Relaxed surfaces of HfC (Fm-3m)

Miller indices refer to the conventional cell with roughly a = 4.6 Å. A slab's termination, or an adsorbate's site, needn't be the most stable one. Unless it was free, the lattice is the bulk crystal's, which may come from another functional.

A (100) slab with H added as an adsorbate (C16HHf16), relaxed in r2SCAN with the first 16 atoms held:
33
Lattice="6.5628 0 0 0 6.5628 0 0 0 21.9609" pbc="T T F"
Hf 0 0 6.336
Hf 3.281 0 6.336
C 1.641 1.641 6.258
C 4.922 1.641 6.258
Hf 0 3.281 6.336
Hf 3.281 3.281 6.336
C 1.641 4.922 6.258
C 4.922 4.922 6.258
C 0 0 8.564
C 3.281 0 8.564
Hf 1.641 1.641 8.589
Hf 4.922 1.641 8.589
C 0 3.281 8.564
C 3.281 3.281 8.564
Hf 1.641 4.922 8.589
Hf 4.922 4.922 8.589
Hf 3.281 3.281 10.844
Hf 0 0 10.869
Hf 3.281 -0.001 10.864
C 1.638 1.637 10.913
C 4.925 1.637 10.913
Hf 0 3.281 10.864
C 1.637 4.925 10.913
C 4.926 4.925 10.913
Hf 1.669 1.668 13.107
Hf 4.894 1.668 13.107
Hf 1.669 4.893 13.108
Hf 4.894 4.893 13.108
C 0 3.279 13.213
C 3.281 3.28 13.203
C 3.281 6.561 13.213
C 0 6.561 13.261
H 0 0.018 14.382

A (100) slab with CH3 added as an adsorbate (C17H3Hf16), relaxed in r2SCAN with the first 16 atoms held:
36
Lattice="6.5628 0 0 0 6.5628 0 0 0 21.9609" pbc="T T F"
Hf 0 0 6.336
Hf 3.281 0 6.336
C 1.641 1.641 6.258
C 4.922 1.641 6.258
Hf 0 3.281 6.336
Hf 3.281 3.281 6.336
C 1.641 4.922 6.258
C 4.922 4.922 6.258
C 0 0 8.564
C 3.281 0 8.564
Hf 1.641 1.641 8.589
Hf 4.922 1.641 8.589
C 0 3.281 8.564
C 3.281 3.281 8.564
Hf 1.641 4.922 8.589
Hf 4.922 4.922 8.589
Hf 3.286 3.281 10.838
Hf 3.281 0 10.863
Hf 6.551 0 10.889
C 1.64 1.637 10.913
C 4.928 1.64 10.907
Hf 0.001 3.281 10.861
C 1.64 4.926 10.913
C 4.928 4.923 10.907
Hf 1.685 1.672 13.098
Hf 4.905 1.672 13.114
Hf 1.685 4.89 13.098
Hf 4.905 4.891 13.114
C 3.275 0 13.214
C 0.016 3.281 13.226
C 3.296 3.281 13.2
C 6.558 0 13.289
C 6.169 0 14.786
H 5.56 0.872 15.159
H 5.56 5.691 15.159
H 0.464 0 15.476
